Relaxed structures from a DFT study of F on Se's site in Ge4Se3S (P-1)

They can include metastable forms and reference structures, such as a clean host or a free molecule. Learned potentials proposed many of the starting structures, and made any amorphous part.

A periodic cell (FGe72S18Se53, charge +1), relaxed in r2SCAN+rVV10:
144
Lattice="7.2487 8.5952 -10.8559 7.1351 8.7137 10.8612 10.3895 -8.62 10.8881" pbc="T T T"
S 5.591 6.274 -7.039
F 8.385 9.437 -7.048
Ge 7.944 6.428 -6.718
Ge 10.18 9.709 -6.69
Ge 7.561 4.64 -4.072
Ge 13.435 4.616 -4.075
Ge 10.029 7.606 -4.109
Se 10.081 5.041 -3.824
S 12.416 7.972 -3.784
Se 4.707 2.169 -1.612
Se 10.578 2.157 -1.61
Se 7.111 5.089 -1.611
Se 12.996 5.069 -1.593
Se 9.503 7.946 -1.62
Se 11.902 10.851 -1.632
Ge 2.202 1.827 -1.443
Ge 8.051 1.837 -1.412
Ge 13.843 1.811 -1.361
Ge 6.97 7.641 -1.449
Ge 12.848 7.62 -1.414
Ge 9.398 10.48 -1.357
Ge 11.742 13.389 -1.43
Ge 4.596 4.718 -1.338
Ge 10.483 4.694 -1.317
Ge 17.601 1.246 0.706
Ge 15.593 12.683 1.298
Ge 11.947 1.046 1.375
Ge 6 1.074 1.362
Ge 10.834 6.814 1.365
Ge 16.709 6.855 1.387
Ge 13.275 9.664 1.423
Ge 8.459 3.906 1.455
Ge 14.347 3.912 1.464
Se 17.703 3.614 1.645
Se 8.323 6.451 1.634
Se 10.75 9.349 1.64
Se 13.102 12.214 1.606
Se 15.343 0.628 1.683
Se 3.499 0.702 1.651
Se 9.443 0.672 1.656
Se 5.928 3.602 1.663
Se 11.825 3.579 1.661
Se 14.208 6.458 1.661
Se 16.605 9.407 1.709
Se 15.539 15.24 1.656
S 4.155 -2.196 3.805
S 10.037 -2.232 3.84
S 2.981 3.583 3.809
S 8.9 3.556 3.824
S 14.776 3.564 3.833
S 7.821 9.325 3.802
S 13.688 9.329 3.813
Se 16.005 12.393 3.84
Se 6.453 0.724 3.866
Se 12.389 0.699 3.877
Se 11.243 6.472 3.873
Se 17.135 6.46 3.879
Se 10.155 12.227 3.857
Ge 6.54 -1.82 4.141
Ge 8.972 1.129 4.144
Ge 5.362 3.94 4.147
Ge 17.168 3.895 4.147
Ge 7.882 6.892 4.118
Ge 10.206 9.676 4.129
Ge 12.68 12.551 4.115
Ge 12.425 -1.858 4.166
Ge 14.903 1.155 4.188
Ge 11.286 3.921 4.152
Ge 13.763 6.89 4.155
Ge 16.029 9.755 4.178
Ge 8.666 -1.018 6.744
Ge 14.56 -1.029 6.743
Ge 5.105 1.802 6.735
Ge 10.989 1.784 6.735
Ge 7.578 4.759 6.727
Ge 13.447 4.765 6.741
Ge 9.91 7.555 6.715
Ge 12.35 10.543 6.745
Ge 12.064 -3.975 6.762
Ge 16.862 1.787 6.775
Ge 19.318 4.758 6.752
Ge 15.782 7.566 6.757
Ge 21.628 7.57 6.776
Ge 18.25 10.53 6.761
Se 14.592 -3.579 7.042
Se 7.631 2.212 7.015
Se 13.522 2.209 7.006
Se 19.382 2.193 7.015
Se 12.428 7.992 7.02
Se 18.305 7.978 7.043
Se 8.712 -3.577 7.065
S 11.052 -0.642 7.069
S 16.948 -0.634 7.058
S 9.959 5.131 7.061
S 15.835 5.138 7.071
S 21.702 5.144 7.091
S 14.734 10.934 7.074
S 20.639 10.906 7.125
Se 8.131 -0.659 9.238
Se 14.024 -0.67 9.227
Se 10.552 2.239 9.233
Se 7.034 5.118 9.232
Se 12.925 5.098 9.237
Se 18.799 5.089 9.249
Se 9.472 8.006 9.213
Se 15.338 8.012 9.248
Se 9.164 -6.398 9.311
Se 11.637 -3.522 9.253
Se 16.419 2.236 9.256
Se 21.209 7.998 9.279
Ge 11.499 -0.972 9.44
Ge 10.403 4.778 9.433
Ge 16.271 4.779 9.445
Ge 8.047 1.873 9.514
Ge 13.912 1.862 9.515
Ge 6.968 7.636 9.473
Ge 12.83 7.632 9.525
Ge 18.695 7.618 9.548
Ge 9.129 -3.813 9.571
Ge 15.35 -1.781 12.248
Ge 14.269 4.001 12.24
Ge 20.146 3.971 12.243
Ge 12.994 -4.704 12.334
Ge 11.898 1.095 12.332
Ge 17.778 1.077 12.318
Ge 16.735 6.848 12.329
Ge 22.655 6.804 12.33
Ge 10.839 6.902 12.296
Se 12.842 -2.152 12.5
Se 15.253 0.759 12.52
Se 11.749 3.637 12.508
Se 17.627 3.624 12.517
Se 14.209 6.533 12.517
Se 20.122 6.503 12.546
S 12.346 0.721 14.696
Se 14.669 3.657 14.742
Se 15.746 -2.119 14.752
Ge 12.421 -1.714 14.989
Ge 14.728 1.1 15.005
Ge 11.328 4.118 14.991
Ge 17.202 4.056 15.003
Ge 16.91 1.909 17.62
Se 16.93 -0.626 17.887
S 19.264 2.296 17.95

A periodic cell (FGe72S18Se53, charge -1), relaxed in r2SCAN+rVV10:
144
Lattice="7.2487 8.5952 -10.8559 7.1351 8.7137 10.8612 10.3895 -8.62 10.8881" pbc="T T T"
Ge 9.646 9.835 -7.218
S 5.428 6.262 -6.985
F 7.312 8.547 -6.563
Ge 7.741 6.76 -6.465
Ge 9.994 7.604 -4.188
Ge 7.567 4.594 -4.121
Se 10.08 5.039 -3.867
S 12.387 7.983 -3.832
Se 9.491 7.944 -1.665
Se 11.89 10.849 -1.665
Se 4.724 2.15 -1.639
Se 10.59 2.16 -1.635
Se 7.13 5.058 -1.628
Se 12.986 5.075 -1.637
Ge 12.823 7.622 -1.466
Ge 2.174 1.827 -1.352
Ge 8.06 1.826 -1.426
Ge 13.944 1.842 -1.419
Ge 10.48 4.696 -1.364
Ge 6.979 7.595 -1.375
Ge 9.378 10.479 -1.422
Ge 11.758 13.39 -1.448
Ge 4.618 4.675 -1.345
Ge 10.866 6.833 1.339
Ge 6.19 1.046 1.351
Ge 12.023 1.042 1.396
Ge 8.517 3.921 1.432
Ge 14.406 3.889 1.441
Ge 16.743 6.848 1.36
Ge 13.311 9.692 1.417
Ge 15.636 12.739 1.389
Se 3.695 0.693 1.492
Ge 18.253 1.166 1.546
Se 17.741 3.665 1.526
Se 9.513 0.675 1.649
Se 6.002 3.579 1.621
Se 14.236 6.443 1.618
Se 8.354 6.463 1.628
Se 10.776 9.364 1.616
Se 16.641 9.388 1.635
Se 13.139 12.235 1.619
Se 11.875 3.579 1.651
Se 15.656 0.665 1.807
Se 15.525 15.267 1.813
S 4.163 -2.185 3.802
S 10.035 -2.215 3.813
S 8.944 3.56 3.803
S 14.868 3.556 3.797
Se 5.371 6.479 3.838
Se 11.274 6.486 3.841
S 7.844 9.327 3.779
S 13.737 9.318 3.787
Se 10.161 12.238 3.843
Se 6.489 0.72 3.851
Se 12.418 0.714 3.882
Se 17.161 6.471 3.858
Se 16.061 12.273 3.867
Ge 17.274 3.896 4.004
Ge 6.541 -1.831 4.129
Ge 12.433 -1.842 4.136
Ge 9.008 1.131 4.141
Ge 5.351 3.899 4.081
Ge 11.329 3.934 4.13
Ge 7.893 6.9 4.117
Ge 13.804 6.892 4.107
Ge 10.226 9.69 4.108
Ge 16.12 9.717 4.122
Ge 12.685 12.584 4.121
Ge 14.971 1.126 4.197
Ge 6.189 -3.974 6.729
Ge 12.071 -4.012 6.741
Ge 8.645 -1 6.721
Ge 5.06 1.815 6.684
Ge 10.975 1.801 6.727
Ge 19.318 4.742 6.726
Ge 7.548 4.785 6.729
Ge 13.456 4.756 6.73
Ge 15.787 7.549 6.742
Ge 9.88 7.587 6.735
Ge 12.357 10.532 6.734
Ge 18.247 10.533 6.735
Ge 14.511 -1.034 6.769
Ge 16.833 1.756 6.768
Se 8.712 -3.551 7.007
Se 14.589 -3.588 7.047
Se 7.6 2.228 6.979
Se 13.505 2.206 7.025
Se 19.372 2.171 6.95
S 9.936 5.16 7.045
Se 12.414 7.981 7.008
Se 18.313 7.975 7.018
S 11.028 -0.62 7.057
S 15.846 5.119 7.067
S 21.703 5.131 7.07
S 14.753 10.885 7.063
S 20.634 10.91 7.068
S 16.879 -0.656 7.164
Se 9.216 -6.443 9.227
Se 11.613 -3.52 9.219
Se 13.976 -0.665 9.249
Se 8.104 -0.641 9.208
Se 10.515 2.259 9.217
Se 7.038 5.123 9.223
Se 12.913 5.102 9.217
Se 18.806 5.091 9.222
Se 9.449 8.014 9.226
Se 15.342 7.996 9.235
Se 16.403 2.228 9.259
Se 21.225 8.01 9.266
Ge 11.448 -0.983 9.43
Ge 10.376 4.801 9.418
Ge 16.276 4.775 9.438
Ge 9.109 -3.914 9.514
Ge 8 1.893 9.479
Ge 13.892 1.869 9.53
Ge 12.827 7.637 9.506
Ge 18.714 7.629 9.524
Ge 6.941 7.679 9.544
Ge 13.006 -4.543 12.213
Ge 15.367 -1.748 12.229
Ge 14.285 4.012 12.217
Ge 20.182 4.02 12.227
Ge 11.925 1.116 12.296
Ge 17.814 1.097 12.299
Ge 10.808 6.877 12.3
Ge 16.752 6.852 12.309
Ge 22.719 6.866 12.399
Se 12.839 -2.025 12.461
Se 15.291 0.776 12.527
Se 17.663 3.641 12.496
Se 11.773 3.652 12.488
Se 14.211 6.544 12.501
Se 20.128 6.555 12.519
S 13.368 -4.989 14.548
S 12.352 0.758 14.671
Se 14.691 3.666 14.72
Ge 12.429 -1.674 14.97
Ge 14.738 1.119 15.018
Ge 11.346 4.109 14.981
Ge 17.222 4.074 14.993
Ge 14.415 -1.031 17.627
Ge 16.882 1.935 17.602
Se 16.938 -0.616 17.901
S 19.249 2.296 17.968

A periodic cell (FGe72S18Se53, atomic moments summing to 0.5 μB), relaxed in r2SCAN+rVV10:
144
Lattice="7.2487 8.5952 -10.8559 7.1351 8.7137 10.8612 10.3895 -8.62 10.8881" pbc="T T T"
Ge 9.768 9.839 -7.211
S 5.417 6.297 -6.997
F 7.313 8.612 -6.652
Ge 7.724 6.814 -6.481
Ge 10.015 7.595 -4.162
Ge 7.562 4.604 -4.123
Se 10.081 5.043 -3.864
S 12.406 7.973 -3.809
Se 4.71 2.166 -1.652
Se 9.493 7.942 -1.661
Se 11.892 10.852 -1.664
Se 10.59 2.165 -1.641
Se 7.128 5.064 -1.631
Se 12.992 5.068 -1.628
Ge 11.754 13.393 -1.451
Ge 2.191 1.814 -1.404
Ge 8.067 1.828 -1.428
Ge 13.938 1.841 -1.423
Ge 4.615 4.696 -1.355
Ge 10.484 4.699 -1.359
Ge 6.978 7.602 -1.399
Ge 12.841 7.614 -1.443
Ge 9.378 10.479 -1.425
Ge 6.201 1.052 1.349
Ge 10.861 6.844 1.338
Ge 11.991 1.061 1.372
Ge 8.522 3.929 1.426
Ge 14.379 3.921 1.44
Ge 16.725 6.861 1.353
Ge 13.304 9.709 1.422
Ge 15.629 12.74 1.385
Se 3.696 0.697 1.474
Se 9.489 0.681 1.643
Ge 18.088 1.16 1.628
Se 6.005 3.584 1.607
Se 11.854 3.593 1.646
Se 17.719 3.642 1.609
Se 8.349 6.469 1.622
Se 14.22 6.467 1.623
Se 10.772 9.375 1.614
Se 16.638 9.394 1.641
Se 13.132 12.254 1.624
Se 15.585 0.677 1.783
Se 15.52 15.269 1.799
S 3.024 3.605 3.674
S 4.165 -2.178 3.798
S 10.036 -2.213 3.807
S 8.937 3.567 3.8
S 14.817 3.589 3.817
Se 5.38 6.471 3.839
Se 11.266 6.499 3.843
S 7.842 9.332 3.788
S 13.725 9.341 3.794
Se 10.154 12.248 3.844
Se 6.483 0.716 3.852
Se 12.398 0.718 3.863
Se 17.144 6.498 3.862
Se 16.053 12.291 3.866
Ge 6.546 -1.835 4.124
Ge 12.43 -1.842 4.132
Ge 9.005 1.139 4.138
Ge 5.415 3.901 4.077
Ge 11.32 3.947 4.133
Ge 17.197 3.961 4.115
Ge 7.902 6.905 4.113
Ge 13.79 6.915 4.117
Ge 10.226 9.699 4.105
Ge 16.108 9.738 4.131
Ge 12.675 12.61 4.124
Ge 14.917 1.163 4.222
Ge 6.19 -3.973 6.736
Ge 8.652 -1.002 6.726
Ge 5.078 1.803 6.705
Ge 10.974 1.792 6.733
Ge 19.32 4.75 6.729
Ge 7.557 4.78 6.724
Ge 13.447 4.769 6.728
Ge 9.897 7.571 6.716
Ge 15.785 7.562 6.739
Ge 12.36 10.532 6.717
Ge 18.251 10.533 6.728
Ge 12.069 -4.004 6.756
Ge 14.51 -1.026 6.764
Ge 16.843 1.761 6.758
Se 19.373 2.18 6.947
Se 8.715 -3.553 7.003
Se 14.588 -3.577 7.037
Se 7.606 2.225 6.986
Se 13.504 2.215 7.013
S 9.946 5.145 7.037
Se 12.425 7.981 7.003
Se 18.315 7.979 7.014
S 16.889 -0.652 7.13
S 11.038 -0.631 7.062
S 15.839 5.131 7.058
S 21.704 5.128 7.068
S 14.749 10.896 7.063
S 20.635 10.909 7.067
Se 9.209 -6.441 9.234
Se 11.615 -3.53 9.24
Se 13.992 -0.667 9.247
Se 8.12 -0.65 9.218
Se 16.41 2.23 9.24
Se 10.525 2.253 9.22
Se 7.041 5.117 9.224
Se 12.917 5.101 9.219
Se 18.806 5.092 9.221
Se 9.47 7.996 9.211
Se 15.348 8.001 9.232
Se 21.228 8.01 9.262
Ge 11.463 -0.983 9.435
Ge 10.381 4.796 9.413
Ge 16.277 4.777 9.428
Ge 9.104 -3.909 9.506
Ge 8.012 1.883 9.489
Ge 13.901 1.868 9.518
Ge 12.834 7.636 9.503
Ge 18.716 7.63 9.52
Ge 6.958 7.652 9.52
Ge 12.995 -4.567 12.208
Ge 15.367 -1.758 12.232
Ge 14.283 4.006 12.216
Ge 20.172 4.015 12.225
Ge 11.919 1.116 12.295
Ge 17.808 1.09 12.308
Ge 10.802 6.864 12.299
Ge 16.745 6.854 12.303
Ge 22.692 6.847 12.383
Se 12.838 -2.062 12.484
Se 15.284 0.766 12.521
Se 17.654 3.635 12.493
Se 11.77 3.652 12.491
Se 14.207 6.54 12.495
Se 20.117 6.556 12.511
S 12.351 0.751 14.67
Se 14.688 3.662 14.718
Ge 12.422 -1.672 14.992
Ge 14.738 1.115 15.012
Ge 11.336 4.11 14.983
Ge 17.219 4.075 14.987
Ge 14.415 -1.035 17.627
Ge 16.878 1.93 17.611
Se 16.94 -0.621 17.902
S 19.259 2.296 17.969

A periodic cell (FGe32S8Se23, charge +1), relaxed in r2SCAN+rVV10:
64
Lattice="-11.7588 0.0165 -0.0215 3.5389 -2.9523 -10.8487 -3.7098 -11.5476 0.0072" pbc="T T T"
Ge -0.279 -13.277 -10.227
Ge -7.005 -7.613 -9.586
Ge -5.952 -13.395 -9.543
Ge -1.083 -7.705 -9.525
Ge -4.494 -4.798 -9.468
Ge -9.363 -10.633 -9.443
Ge -3.518 -10.57 -9.417
Ge 1.404 -4.847 -9.43
Se -9.486 -8.072 -9.263
Se -7.034 -5.048 -9.254
Se -2.517 -13.863 -9.22
Se -8.446 -13.831 -9.238
Se -0.136 -10.957 -9.226
Se -6.048 -10.867 -9.194
Se -3.599 -8.039 -9.229
Se -1.115 -5.177 -9.196
S -8.983 -10.968 -7.067
S -9.857 -5.201 -7.073
S -4.055 -5.15 -7.075
S -3.063 -10.912 -7.044
Se -0.661 -8.079 -7.017
Se -6.596 -7.901 -7.045
F -6.989 -2.512 -6.997
Se -1.741 -2.212 -7.037
Ge -9.886 -7.645 -6.758
Ge -7.48 -4.938 -6.771
Ge -2.937 -13.321 -6.708
Ge -0.659 -10.62 -6.717
Ge -6.627 -10.513 -6.709
Ge -4.046 -7.556 -6.743
Ge -1.672 -4.758 -6.724
Ge -5.197 -1.934 -6.722
Ge -10.272 -9.77 -4.173
Ge -4.335 -9.801 -4.209
Ge -2.044 -6.963 -4.162
Ge -11.288 -4.004 -4.202
Ge -5.434 -3.983 -4.152
Ge -8.999 -1.195 -4.153
Ge -3.121 -1.194 -4.164
Ge -7.937 -6.943 -4.119
Se -10.2 -12.313 -3.889
Se -4.293 -12.321 -3.871
Se -11.282 -6.537 -3.872
S -8.906 -3.606 -3.85
S -7.892 -9.363 -3.814
S -1.983 -9.404 -3.832
Se -5.413 -6.535 -3.827
S -3.046 -3.604 -3.811
Se -10.797 -9.387 -1.664
Se -2.481 -6.482 -1.657
Se -11.828 -3.609 -1.697
Se -5.957 -3.617 -1.662
Se -9.426 -0.713 -1.669
Se -3.56 -0.704 -1.672
Se -4.95 -9.351 -1.635
Se -8.372 -6.478 -1.644
Ge -13.295 -9.728 -1.481
Ge -8.486 -3.936 -1.463
Ge -7.497 -9.729 -1.434
Ge -10.881 -6.849 -1.354
Ge -2.594 -3.947 -1.438
Ge -6.054 -1.094 -1.381
Ge -0.159 -1.123 -1.385
Ge -4.981 -6.784 -1.321

A periodic cell (FGe32S8Se23, charge -1), relaxed in r2SCAN+rVV10:
64
Lattice="-11.7588 0.0165 -0.0215 3.5389 -2.9523 -10.8487 -3.7098 -11.5476 0.0072" pbc="T T T"
Ge -5.845 -13.449 -9.519
Ge -6.956 -7.696 -9.523
Ge -1.062 -7.633 -9.471
Ge -4.522 -4.828 -9.505
Ge -9.322 -10.585 -9.385
Ge -3.425 -10.591 -9.399
Ge 1.376 -4.751 -9.368
Se -8.355 -13.852 -9.265
Se -2.477 -13.785 -9.168
Se -5.954 -10.922 -9.229
Se -0.062 -10.906 -9.152
Se -9.443 -8.037 -9.192
Se -3.567 -8.04 -9.212
Se -7.013 -5.174 -9.19
Se -1.161 -5.101 -9.18
Ge -11.689 -13.452 -8.821
S -8.893 -11.087 -7.052
S -4.1 -5.148 -7.099
F -12.132 -13.084 -7
S -2.994 -10.901 -7.031
Se -6.537 -8.046 -7.022
Se -0.642 -7.911 -6.982
S -9.833 -5.03 -7.044
Se -1.834 -2.188 -7.006
Ge -5.192 -2.075 -6.808
Ge -2.965 -13.332 -6.683
Ge -6.523 -10.615 -6.72
Ge -12.348 -10.482 -6.7
Ge -4.029 -7.576 -6.724
Ge -9.865 -7.444 -6.705
Ge -1.728 -4.724 -6.707
Ge -7.359 -4.594 -6.726
Ge -7.869 -6.897 -4.277
Ge -10.223 -9.74 -4.196
Ge -2.03 -6.932 -4.163
Ge 0.448 -3.955 -4.174
Ge -3.129 -1.187 -4.218
Ge -12.762 -12.656 -4.147
Ge -4.37 -9.739 -4.124
Ge -5.434 -3.961 -4.121
Se -10.228 -12.286 -3.902
Se -11.273 -6.482 -3.882
Se -5.374 -6.505 -3.852
S -8.933 -3.528 -3.857
Se -4.312 -12.281 -3.83
S -7.846 -9.352 -3.85
S -1.977 -9.344 -3.786
S -3.052 -3.596 -3.801
Se -10.767 -9.361 -1.687
Se -8.35 -6.425 -1.726
Se -11.839 -3.57 -1.675
Se -3.583 -0.676 -1.698
Se -4.883 -9.377 -1.631
Se -2.474 -6.459 -1.644
Se -5.973 -3.576 -1.636
Se -9.457 -0.663 -1.648
Ge -7.418 -9.695 -1.473
Ge -8.499 -3.906 -1.475
Ge -13.289 -9.663 -1.426
Ge -10.832 -6.822 -1.377
Ge -2.598 -3.928 -1.421
Ge -6.077 -1.037 -1.405
Ge -4.971 -6.854 -1.337
Ge -0.21 -1.066 -1.322

A periodic cell (FGe32S8Se23, charge +1), relaxed in HSE06:
64
Lattice="-11.7588 0.0165 -0.0215 3.5389 -2.9523 -10.8487 -3.7098 -11.5476 0.0072" pbc="T T T"
Ge -0.254 -13.243 -10.186
Ge -7.003 -7.581 -9.604
Ge -5.933 -13.353 -9.51
Ge -9.34 -10.588 -9.454
Ge -1.082 -7.666 -9.504
Ge -4.491 -4.752 -9.454
Ge -3.498 -10.537 -9.399
Ge 1.421 -4.833 -9.422
Se -9.478 -8.041 -9.264
Se -7.03 -5.035 -9.253
Se -8.404 -13.786 -9.216
Se -2.498 -13.848 -9.195
Se -0.117 -10.897 -9.236
Se -6.03 -10.817 -9.169
Se -3.594 -8.01 -9.205
Se -1.101 -5.142 -9.178
S -8.949 -10.896 -7.072
Se -6.601 -7.833 -7.055
S -9.843 -5.264 -7.074
S -4.043 -5.12 -7.075
S -3.037 -10.901 -7.039
Se -0.666 -8.052 -7.006
Se -1.736 -2.178 -7.017
F -6.997 -2.138 -6.996
Ge -9.896 -7.683 -6.754
Ge -7.485 -5.125 -6.771
Ge -2.943 -13.295 -6.692
Ge -0.645 -10.584 -6.732
Ge -6.621 -10.472 -6.705
Ge -4.04 -7.504 -6.726
Ge -1.669 -4.723 -6.714
Ge -5.221 -1.824 -6.697
Ge -11.267 -3.972 -4.157
Ge -4.303 -9.769 -4.147
Ge -10.242 -9.738 -4.12
Ge -7.915 -6.931 -4.082
Ge -2.02 -6.936 -4.136
Ge -5.425 -3.958 -4.116
Ge -8.963 -1.172 -4.125
Ge -3.095 -1.162 -4.148
Se -4.261 -12.296 -3.853
Se -10.164 -12.28 -3.828
S -1.958 -9.363 -3.793
S -7.864 -9.333 -3.759
Se -11.26 -6.509 -3.845
Se -5.392 -6.52 -3.8
S -8.891 -3.575 -3.801
S -3.039 -3.564 -3.79
Se -11.82 -3.592 -1.665
Se -9.404 -0.69 -1.652
Se -3.532 -0.684 -1.65
Se -10.765 -9.36 -1.625
Se -4.92 -9.321 -1.598
Se -8.36 -6.452 -1.624
Se -2.47 -6.449 -1.642
Se -5.941 -3.594 -1.625
Ge -13.26 -9.71 -1.456
Ge -7.468 -9.716 -1.385
Ge -8.466 -3.91 -1.427
Ge -2.594 -3.914 -1.422
Ge -0.133 -1.102 -1.378
Ge -10.866 -6.823 -1.34
Ge -4.963 -6.751 -1.295
Ge -6.023 -1.072 -1.335

A periodic cell (FGe32S8Se23, net moment 1 μB), relaxed in HSE06:
64
Lattice="-11.7588 0.0165 -0.0215 3.5389 -2.9523 -10.8487 -3.7098 -11.5476 0.0072" pbc="T T T"
Ge -9.316 -10.415 -9.555
Ge -5.702 -13.419 -9.507
Ge -1.066 -7.618 -9.506
Ge -6.966 -7.502 -9.476
Se -8.199 -13.797 -9.417
Ge -3.404 -10.545 -9.423
Ge -4.531 -4.797 -9.432
Ge -11.481 -13.288 -9.302
Se -0.078 -10.83 -9.258
Ge 1.463 -4.773 -9.349
Se -5.915 -10.891 -9.234
Se -3.561 -8.015 -9.206
Se -9.471 -7.919 -9.231
Se -1.1 -5.087 -9.216
Se -2.222 -13.783 -9.055
Se -7.051 -4.996 -9.053
Ge -9.394 -13.217 -7.261
S -8.893 -10.869 -7.209
S -4.032 -5.112 -7.077
S -2.978 -10.89 -7.046
Se -6.541 -7.987 -7.005
Se -0.679 -7.998 -6.997
S -10.041 -5.219 -7.001
Se -1.71 -2.203 -7.022
Ge -6.506 -10.548 -6.769
Ge -0.606 -10.515 -6.749
Ge -9.922 -7.603 -6.714
Ge -4.02 -7.521 -6.714
Ge -1.652 -4.75 -6.74
F -8.103 -2.924 -6.661
Ge -2.914 -13.295 -6.612
Ge -7.733 -4.715 -6.478
Ge -10.248 -9.745 -4.144
Ge -4.347 -9.737 -4.118
Ge -7.905 -6.958 -4.135
Ge -2.024 -6.966 -4.116
Ge -11.339 -3.958 -4.106
Ge -5.432 -3.956 -4.134
Ge -9.006 -1.188 -4.121
Ge -3.106 -1.162 -4.112
Se -10.19 -12.299 -3.893
Se -5.388 -6.5 -3.853
Se -4.288 -12.282 -3.818
S -7.867 -9.362 -3.792
Se -11.268 -6.505 -3.836
S -3.044 -3.575 -3.762
S -1.969 -9.365 -3.739
S -8.96 -3.588 -3.744
Se -10.748 -9.376 -1.66
Se -4.887 -9.369 -1.648
Se -8.34 -6.474 -1.643
Se -2.479 -6.461 -1.63
Se -11.851 -3.581 -1.62
Se -5.969 -3.59 -1.648
Se -9.407 -0.717 -1.647
Se -3.552 -0.689 -1.634
Ge -13.254 -9.739 -1.389
Ge -7.4 -9.705 -1.429
Ge -4.98 -6.846 -1.351
Ge -8.479 -3.945 -1.377
Ge -2.621 -3.924 -1.396
Ge -6.064 -1.061 -1.395
Ge -10.838 -6.848 -1.348
Ge -0.155 -1.071 -1.315

A periodic cell (FGe32S8Se23, charge -1), relaxed in HSE06:
64
Lattice="-11.7588 0.0165 -0.0215 3.5389 -2.9523 -10.8487 -3.7098 -11.5476 0.0072" pbc="T T T"
Ge -9.306 -10.403 -9.554
Ge -5.704 -13.447 -9.483
Ge -1.05 -7.624 -9.492
Ge -6.964 -7.483 -9.47
Se -8.195 -13.807 -9.374
Ge -11.302 -13.278 -9.362
Se -0.057 -10.807 -9.354
Ge -3.385 -10.576 -9.418
Ge -4.525 -4.783 -9.431
Se -9.463 -7.899 -9.255
Ge 1.478 -4.744 -9.336
Se -5.902 -10.905 -9.222
Se -3.549 -8.04 -9.213
Se -1.097 -5.09 -9.2
Se -2.144 -13.789 -9.022
Se -7.049 -4.982 -9.035
Ge -9.518 -13.225 -7.246
S -8.937 -10.853 -7.233
S -2.919 -10.928 -7.07
S -4.029 -5.137 -7.075
Se -6.54 -7.995 -7.005
Se -0.655 -8.039 -6.997
S -10.029 -5.243 -6.993
Se -1.693 -2.21 -7.009
Ge -12.279 -10.578 -6.892
Ge -6.566 -10.565 -6.772
Ge -9.906 -7.625 -6.74
Ge -4.011 -7.541 -6.723
Ge -1.652 -4.755 -6.731
Ge -2.866 -13.338 -6.641
F -8.127 -2.978 -6.569
Ge -7.723 -4.752 -6.465
Ge -5.457 -3.935 -4.162
Ge -10.263 -9.741 -4.126
Ge -4.345 -9.732 -4.126
Ge -7.905 -6.958 -4.138
Ge -2.019 -6.977 -4.142
Ge 0.407 -3.966 -4.071
Ge -9.038 -1.158 -4.105
Ge -3.124 -1.132 -4.122
Se -10.208 -12.296 -3.88
Se -5.394 -6.493 -3.86
Se -4.3 -12.27 -3.816
S -7.873 -9.36 -3.79
Se -11.271 -6.507 -3.834
S -3.072 -3.548 -3.788
S -1.98 -9.362 -3.737
S -8.988 -3.558 -3.707
Se -4.886 -9.366 -1.653
Se -2.489 -6.438 -1.665
Se -5.98 -3.573 -1.655
Se -10.739 -9.381 -1.646
Se -8.34 -6.463 -1.643
Se -11.88 -3.56 -1.622
Se -9.449 -0.69 -1.621
Se -3.567 -0.676 -1.621
Ge -7.406 -9.693 -1.423
Ge -4.982 -6.842 -1.358
Ge -8.484 -3.935 -1.358
Ge -2.644 -3.909 -1.421
Ge -6.078 -1.047 -1.383
Ge -13.277 -9.714 -1.336
Ge -10.836 -6.855 -1.343
Ge -0.198 -1.029 -1.293

A periodic cell (FGe32S8Se23, charge +1), relaxed in DD-RSH-CAM:
64
Lattice="-11.7588 0.0165 -0.0215 3.5389 -2.9523 -10.8487 -3.7098 -11.5476 0.0072" pbc="T T T"
Ge -0.25 -13.25 -10.196
Ge -7.004 -7.579 -9.617
Ge -5.935 -13.351 -9.518
Ge -9.338 -10.587 -9.454
Ge -1.083 -7.667 -9.511
Ge -4.492 -4.753 -9.453
Ge -3.494 -10.543 -9.399
Ge 1.427 -4.834 -9.42
Se -9.48 -8.036 -9.265
Se -7.033 -5.033 -9.256
Se -8.408 -13.783 -9.214
Se -2.494 -13.85 -9.193
Se -0.114 -10.903 -9.231
Se -6.031 -10.812 -9.17
Se -3.596 -8.012 -9.205
Se -1.101 -5.139 -9.179
S -8.956 -10.903 -7.066
Se -6.605 -7.833 -7.054
S -9.842 -5.263 -7.066
S -4.043 -5.121 -7.066
S -3.035 -10.899 -7.03
Se -0.667 -8.047 -7.002
Se -1.745 -2.181 -7.013
F -6.981 -2.138 -6.986
Ge -7.482 -5.119 -6.759
Ge -2.947 -13.294 -6.683
Ge -0.642 -10.583 -6.72
Ge -6.625 -10.475 -6.693
Ge -9.895 -7.682 -6.742
Ge -4.039 -7.504 -6.715
Ge -1.669 -4.726 -6.703
Ge -5.227 -1.828 -6.686
Ge -4.302 -9.768 -4.165
Ge -11.266 -3.971 -4.171
Ge -3.095 -1.162 -4.162
Ge -10.243 -9.734 -4.13
Ge -7.917 -6.929 -4.094
Ge -2.021 -6.936 -4.149
Ge -5.426 -3.958 -4.127
Ge -8.966 -1.171 -4.135
Se -4.259 -12.298 -3.859
Se -10.162 -12.28 -3.832
S -1.956 -9.362 -3.802
S -7.864 -9.331 -3.768
Se -11.257 -6.508 -3.846
Se -5.391 -6.525 -3.804
S -8.89 -3.574 -3.81
S -3.04 -3.564 -3.798
Se -11.819 -3.598 -1.664
Se -3.531 -0.684 -1.652
Se -10.767 -9.366 -1.621
Se -4.924 -9.318 -1.605
Se -8.358 -6.453 -1.624
Se -2.467 -6.45 -1.643
Se -5.938 -3.593 -1.623
Se -9.4 -0.69 -1.648
Ge -13.266 -9.708 -1.456
Ge -7.473 -9.712 -1.384
Ge -8.466 -3.907 -1.426
Ge -2.598 -3.912 -1.421
Ge -0.13 -1.104 -1.373
Ge -10.865 -6.826 -1.33
Ge -4.963 -6.747 -1.285
Ge -6.022 -1.071 -1.325
